Relaxed crystal structures

Sc4GeTe3 (P63/mmc), relaxed in r2SCAN:
{"group": "P6_3/mmc", "cell": {"a": 4.096, "c": 27.029}, "sites": [["Ge", "2a", 0, 0, 0], ["Sc", "4f", "1/3", "2/3", 0.0511], ["Sc", "4f", "1/3", "2/3", 0.186], ["Te", "4f", "1/3", "2/3", 0.6216], ["Te", "2b", 0, 0, 0.25]]}

Zr6GaTe2 (P-62m), relaxed in r2SCAN:
{"group": "P-62m", "cell": {"a": 7.6, "c": 3.941}, "sites": [["Zr", "3f", 0.406, 0, 0], ["Zr", "3g", 0.7561, 0, 0.5], ["Ga", "1a", 0, 0, 0], ["Te", "2d", "1/3", "2/3", 0.5]]}
